Relaxed surfaces of WNiTe4 (P21/m)

Miller indices refer to the conventional cell with roughly a = 6.4 Å, b = 3.6 Å, c = 12.9 Å, beta = 90.5°. A slab's termination, or an adsorbate's site, needn't be the most stable one. Unless it was free, the lattice is the bulk crystal's, which may come from another functional.

A (001) slab (2 Ni, 8 Te and 2 W atoms), relaxed in r2SCAN+rVV10 with the first 4 atoms held:
12
Lattice="3.6604 0 0 0 6.4194 0 0 0 24.5845" pbc="T T F"
Te 0.915 0.454 10.113
Te 2.745 3.567 10.22
Te 2.745 5.877 13.201
Te 0.915 2.715 13.801
Te 0.915 2.591 7.355
Te 2.745 5.756 7.408
Ni 2.745 1.502 8.748
Ni 0.915 4.682 8.835
W 0.915 5.279 15.104
W 2.745 1.144 15.303
Te 2.745 3.706 16.626
Te 0.915 0.538 17.226

A (111) slab (8 Ni, 32 Te and 8 W atoms), relaxed in r2SCAN+rVV10:
48
Lattice="7.3897 0 0 2.0121 13.1869 0 0 0 27.1233" pbc="T T F"
Te 3.688 12.181 7.518
Te 7.353 9.607 7.908
Te 7.338 12.474 7.857
Te 3.523 8.666 8.192
Te 1.986 6.324 8.699
Te 5.768 5.812 9.014
Ni 5.733 8.258 9.111
W 3.123 0.222 9.321
W 0.242 0.182 9.394
Te 5.426 1.753 9.998
Te 1.722 2.263 10.269
Ni 3.878 6.921 10.352
Ni 7.561 6.93 10.371
Te 1.861 11.19 10.773
Te 5.622 11.569 11.036
Te 5.711 8.077 11.647
Te 2.013 7.925 11.722
W 3.435 13.167 11.831
Te 3.797 5.152 12.16
Te 7.504 5.194 12.188
W 7.835 12.926 12.322
Te 3.668 1.185 13.198
Te 7.34 1.729 13.282
Ni 5.629 6.245 13.521
Ni 1.96 6.202 13.602
Te 7.638 10.719 13.842
Te 3.921 11.263 13.926
W 9.156 12.709 14.801
Te 7.474 7.254 14.935
Te 3.792 7.296 14.963
W 6.165 12.467 15.293
Te 5.576 4.522 15.402
Te 1.877 4.37 15.476
Te 1.967 0.879 16.087
Te 5.728 1.258 16.35
Ni 3.711 5.526 16.771
Ni 7.417 5.518 16.752
Te 5.867 10.185 16.854
Te 2.163 10.694 17.125
W 7.347 12.266 17.729
W 4.466 12.225 17.802
Ni 1.856 4.19 18.012
Te 1.82 6.635 18.11
Te 5.603 6.124 18.424
Te 4.066 3.782 18.931
Te 7.626 2.841 19.216
Te 2.263 13.161 19.266
Te 3.901 0.266 19.605

A (11-2) slab (8 Ni, 32 Te and 8 W atoms), relaxed in r2SCAN+rVV10 with the first 24 atoms held:
48
Lattice="7.3897 0 0 -3.4272 14.3664 0 0 0 23.9909" pbc="T T F"
Te 2.009 8.387 10.209
Te 0.092 1.141 10.282
W 5.21 2.848 10.329
Te -1.602 8.313 10.3
Te 3.745 0.595 10.531
Ni 0.188 10.101 10.54
Te 3.781 5.136 10.622
Ni 3.912 9.996 10.612
W 2.316 2.883 10.823
Te 0.045 4.59 10.87
Te 2.091 11.71 10.943
Te -1.688 11.785 10.852
Te 0.196 9.82 13.047
Te 5.669 2.573 13.121
Te 3.975 9.745 13.138
W 3.397 4.281 13.168
Te 1.932 2.028 13.369
Ni -1.625 11.533 13.379
Te 1.968 6.569 13.46
Ni 2.099 11.429 13.451
W 0.503 4.315 13.662
Te 5.621 6.023 13.709
Te 3.889 13.217 13.691
Te 0.278 13.143 13.782
Te 1.828 0.261 7.003
Te 3.882 7.103 7.001
Te 2.075 14.007 7.105
Te 0.214 6.965 7.236
W 6.973 1.674 7.848
Te 5.532 3.879 7.787
Ni -1.64 8.488 7.833
Ni 2.034 8.548 7.769
Te 1.872 3.348 7.982
Te 0.175 10.228 7.951
Te 3.914 10.181 7.999
W 4.067 1.627 8.128
W 1.647 5.537 15.863
Te 3.842 3.816 16.009
Te -1.627 11.349 15.992
Te 2.112 11.302 16.039
W -1.259 5.489 16.143
Te 0.182 3.284 16.204
Ni 0.253 12.982 16.222
Ni 3.927 13.042 16.158
Te 5.5 0.198 16.755
Te 0.211 7.523 16.886
Te 1.832 0.061 16.99
Te 3.886 6.903 16.988

A (11-1) slab (8 Ni, 32 Te and 8 W atoms), relaxed in r2SCAN+rVV10 with the first 18 atoms held:
48
Lattice="7.3897 0 0 -1.6141 13.2416 0 0 0 26.8917" pbc="T T F"
W 4.329 13.206 11.352
Te 0.018 2.208 11.638
Te 3.671 1.622 11.764
Te 5.635 5.472 11.932
Te 2.024 5.38 12.005
Ni 3.814 7.075 12.623
Ni 0.149 6.958 12.671
Te 1.938 8.653 13.289
Te 5.717 8.56 13.362
Te 0.291 12.411 13.53
Te 3.944 11.824 13.656
W 7.024 0.827 13.942
W 4.13 0.755 14.432
Te 5.595 2.999 14.718
Te 1.858 2.412 14.844
Te 3.822 6.263 15.012
Te 0.211 6.171 15.085
Ni 2.001 7.866 15.703
Te 0.218 10.731 7.16
Te 3.888 11.236 7.266
W 1.699 12.479 8.435
W -1.253 12.445 8.538
Te 1.86 1.451 8.635
Te 0.125 4.799 8.56
Te 5.557 0.929 8.668
Te 3.853 4.664 8.721
Ni 1.994 6.018 9.62
Ni 5.673 6.105 9.57
Te 0.167 7.645 10.099
Te 3.802 7.698 10.06
Te 5.711 10.978 10.656
Te 2.062 11.423 10.735
W 1.441 0.023 10.941
Ni 5.725 7.77 15.768
Te 0.13 9.441 16.392
Te 3.901 9.358 16.462
Te -1.55 13.007 16.629
Te 2.177 12.465 16.736
W 5.27 1.487 16.847
W 2.344 1.384 17.124
Te 0.109 2.611 18.228
Te 1.994 7.099 18.201
Te 3.83 3.213 18.264
Te 5.715 7.057 18.256
Ni 0.156 8.717 18.75
Ni 3.856 8.676 18.808
Te 5.706 10.104 19.647
Te 2.011 10.059 19.717

A (100) slab (4 Ni, 16 Te and 4 W atoms), relaxed in r2SCAN+rVV10:
24
Lattice="3.6604 0 0 0 12.8275 0 0 0 26.6833" pbc="T T F"
Te 2.745 5.261 7.279
Te 2.745 11.289 7.514
Ni 0.915 6.372 8.513
W 0.915 12.56 9.12
Te 2.745 1.72 9.426
Te 2.745 7.795 9.429
Te 0.915 5.037 10.581
Te 0.915 10.608 10.901
W 2.745 12.57 11.347
Ni 2.745 6.415 11.662
Te 0.915 1.345 12.761
Te 0.915 7.697 12.884
Te 2.745 5.016 13.799
Te 2.745 11.368 13.923
Ni 0.915 6.297 15.021
W 0.915 0.143 15.337
Te 2.745 2.105 15.782
Te 2.745 7.676 16.102
Te 0.915 4.918 17.254
Te 0.915 10.993 17.258
W 2.745 0.153 17.563
Ni 2.745 6.341 18.171
Te 0.915 1.424 19.169
Te 0.915 7.452 19.404

A (110) slab (8 Ni, 32 Te and 8 W atoms), relaxed in r2SCAN+rVV10 with the first 16 atoms held:
48
Lattice="7.3897 0 0 0.199 12.826 0 0 0 26.4088" pbc="T T F"
W 7.024 0.122 11.385
Ni 0.149 6.379 11.624
Ni 3.814 6.504 11.606
W 4.329 12.76 11.844
Te 1.858 1.445 12.642
Te 1.938 7.875 12.631
Te 5.595 2.044 12.66
Te 5.717 7.768 12.68
Te 3.822 5.142 13.729
Te 3.944 10.866 13.748
Te 0.211 5.035 13.778
Te 0.291 11.466 13.767
W 5.21 0.15 14.565
Ni 5.725 6.407 14.803
Ni 2.001 6.532 14.785
W 2.515 12.788 15.023
Te 3.841 5.099 7.246
Te 0.135 5.188 7.176
Te 0.202 11.408 7.16
Te 3.866 11.862 7.391
Ni 1.996 6.224 8.446
Ni 5.678 6.305 8.401
W 1.683 12.813 8.804
W 6.12 12.754 8.902
Te 0.166 7.677 9.32
Te 3.811 7.738 9.289
Te 3.73 1.56 9.464
Te 0.034 2.094 9.501
Te 5.636 5.107 10.537
Te 2.024 5.01 10.595
Te 5.713 10.797 10.598
Te 2.054 11.221 10.783
Te 0.096 1.689 15.626
Te 3.826 2.113 15.811
Te 0.126 7.9 15.814
Te 3.903 7.803 15.872
Te 2.115 10.817 16.908
Te 5.809 11.35 16.945
Te 1.984 5.233 17.089
Te 5.728 5.173 17.12
W 3.42 0.156 17.507
W 0.467 0.098 17.605
Ni 3.861 6.605 18.007
Ni 0.153 6.686 17.963
Te 5.673 1.049 19.018
Te 1.947 1.502 19.249
Te 2.014 7.722 19.233
Te 5.698 7.811 19.163

A (101) slab (4 Ni, 16 Te and 4 W atoms), relaxed in r2SCAN+rVV10:
24
Lattice="3.6604 0 0 0 14.2413 0 0 0 24.1886" pbc="T T F"
Te 0.915 1.947 7.031
Te 2.745 9.176 7.296
Ni 2.745 3.387 7.844
Te 2.745 12.924 7.803
Te 0.915 5.073 8.062
W 0.915 10.971 8.289
Te 2.745 3.149 10.294
W 2.745 11.868 10.339
Ni 0.915 4.87 10.661
Te 0.915 9.884 10.697
Te 2.745 6.6 10.963
Te 0.915 13.906 11.014
Te 0.915 4.851 13.226
Te 2.745 11.787 13.175
Te 2.745 1.567 13.491
Ni 2.745 6.581 13.528
W 0.915 13.825 13.85
Te 0.915 8.302 13.895
W 2.745 0.48 15.899
Te 2.745 6.378 16.127
Ni 0.915 8.064 16.344
Te 0.915 12.768 16.386
Te 0.915 2.275 16.892
Te 2.745 9.504 17.158

A (21-3) slab (12 Ni, 48 Te and 12 W atoms), relaxed in r2SCAN+rVV10 with the first 25 atoms held:
72
Lattice="9.7366 0 0 1.6313 14.8133 0 0 0 28.0648" pbc="T T F"
Ni 7.545 11.887 11.974
W 7.023 4.619 12.279
Te 8.134 7.073 12.325
Te 9.657 10.523 12.337
Te 8.795 2.587 12.582
W 9.907 5.042 12.628
Te 8.904 13.95 12.57
Ni 11.015 12.587 12.934
Te 3.349 11.184 13.265
Te 2.582 3.728 13.358
Te 1.858 7.14 13.638
Te 2.723 14.498 13.731
Ni 4.793 13.095 14.063
W 4.27 5.826 14.369
Te 5.382 8.281 14.415
Te 6.905 11.731 14.426
Te 4.52 0.345 14.66
Te 6.043 3.794 14.672
W 7.155 6.249 14.717
Ni 8.263 13.794 15.023
Te 9.567 4.935 15.448
Te 10.334 12.391 15.355
Te 8.843 8.348 15.728
Te 8.076 0.892 15.821
Ni 2.041 14.302 16.153
Te 0.529 3.258 7.319
Te 4.547 0.769 7.842
Te 4.034 4.919 8.329
Te 4.531 11.068 8.27
W 2.748 2.583 8.434
Te 8.817 9.05 8.742
Ni 6.712 10.197 8.926
Te 7.97 1.551 9.023
W 5.596 2.875 9.092
Te 7.456 4.893 9.44
Te 8.25 12.039 9.455
Te 2.694 9.425 9.695
Ni 10.301 10.675 9.9
W 9.76 3.507 10.248
Te 1.131 5.97 10.251
Te 1.718 1.417 10.55
Te 1.929 12.668 10.481
W 2.894 3.958 10.663
Ni 4.042 11.301 10.846
Te 6.085 9.893 11.243
Te 5.209 2.46 11.577
Te 4.64 6.028 11.615
Te 5.466 13.255 11.575
W 1.537 6.957 16.39
Te 2.735 9.476 16.501
Te 4.19 13.022 16.531
Te 1.741 1.582 16.79
Te 3.294 4.936 16.764
W 4.429 7.37 16.794
Ni 3.892 0.289 17.182
Te 7.599 13.646 17.504
Te 6.742 5.976 17.582
Te 5.379 2.248 17.86
Ni 7.392 0.781 18.243
W 8.583 7.977 18.226
Te 6.185 9.266 18.182
W 1.721 8.311 18.634
Te 11.12 14.191 18.604
Te 10.221 5.946 18.783
Ni 1.12 1.379 19.22
Te 9.689 10.136 19.309
Te 8.735 2.625 19.43
Te 3.197 0.08 19.667
Te 3.942 7.561 19.722
Ni 4.7 1.953 20.169
Te 2.574 3.062 20.354
Te 6.857 1.007 20.814

A (212) slab (10 Ni, 40 Te and 10 W atoms), relaxed in r2SCAN+rVV10:
60
Lattice="9.7366 0 0 -4.0813 13.6439 0 0 0 27.0843" pbc="T T F"
Te -3.723 13.142 7.443
Te 3.143 6.756 7.612
Te 6.766 6.156 8.434
Ni 1.004 7.175 8.642
Te -0.327 12.79 8.787
Te -1.163 8.284 8.903
W 8.28 0.104 9.237
Te 6.138 1.592 9.186
Ni 4.637 6.696 9.589
Te 3.153 11.361 9.591
Te 0.397 5.069 9.728
W -2.708 13.409 9.887
Te 2.583 7.864 10.38
Ni -1.628 6.343 10.617
Te 3.971 4.661 10.927
Te -0.161 1.646 10.96
W 1.545 13.004 11.005
Te -3.105 11.203 11.147
Te 5.968 7.373 11.54
Te 3.227 0.642 11.747
Ni 1.839 5.801 11.724
W 4.337 12.853 11.683
Te 0.388 10.669 11.81
Te 7.418 4.378 12.024
Te -0.244 6.946 12.618
Te 6.685 0.874 12.923
Ni 5.308 5.378 12.999
Te 3.966 10.528 13.172
Te 1.217 3.889 13.302
W -1.451 11.92 13.442
W 1.753 12.075 13.643
Te 3.167 6.461 13.783
Te -3.664 13.467 13.912
Ni -0.925 4.973 14.086
Te -2.301 9.477 14.161
Te 4.628 3.405 14.467
Te 6.702 5.973 15.06
Te 1.156 9.709 15.338
Te -0.086 13.326 15.275
Ni 2.545 4.55 15.361
W 5.702 11.142 15.402
Te 8.153 2.978 15.545
Te 3.407 12.792 15.938
Te 4.544 8.705 16.124
W -1.243 10.99 16.08
Te 0.412 5.69 16.158
Ni 6.012 4.008 16.468
Te 1.8 2.487 16.704
W 3.011 10.586 17.198
Te 3.987 5.281 17.357
Ni -0.254 3.655 17.495
Te -2.851 12.634 17.493
W 5.84 10.246 17.847
Te -1.754 8.759 17.899
Te 5.547 2.067 18.181
Te 0.629 11.205 18.297
Ni 3.379 3.176 18.442
Te 7.354 4.195 18.65
Te 1.24 3.595 19.472
Te 4.025 10.853 19.642

A (102) slab (6 Ni, 24 Te and 6 W atoms), relaxed in r2SCAN+rVV10 with the first 14 atoms held:
36
Lattice="3.6604 0 0 0 17.9861 0 0 0 27.4823" pbc="T T F"
Te 0.915 16.936 10.957
Te 2.745 5.551 11.948
Te 2.745 14.035 12.412
Ni 0.915 12.312 12.629
Te 2.745 1.593 12.791
Te 2.745 10.558 12.788
W 0.915 3.767 12.858
W 2.745 5.234 14.624
Te 0.915 7.408 14.691
Te 0.915 16.429 14.694
Ni 2.745 14.675 14.854
Te 0.915 12.953 15.071
Te 0.915 3.45 15.535
Te 2.745 10.052 16.525
Te 2.745 1.119 7.366
Te 2.745 9.07 7.893
Te 2.745 15.358 7.863
Te 2.745 5.769 8.273
Ni 0.915 7.425 8.407
W 0.915 17.346 8.357
W 2.745 0.782 10.081
Te 0.915 2.939 10.137
Te 0.915 11.738 10.088
Ni 2.745 9.966 10.33
Te 0.915 8.288 10.717
Te 2.745 0.713 16.766
Ni 0.915 17.021 17.152
Te 2.745 6.062 17.346
W 0.915 8.219 17.401
Te 2.745 15.249 17.394
Ni 2.745 1.576 19.075
W 2.745 9.641 19.125
Te 0.915 3.233 19.209
Te 0.915 11.63 19.619
Te 0.915 17.917 19.589
Te 0.915 7.882 20.116
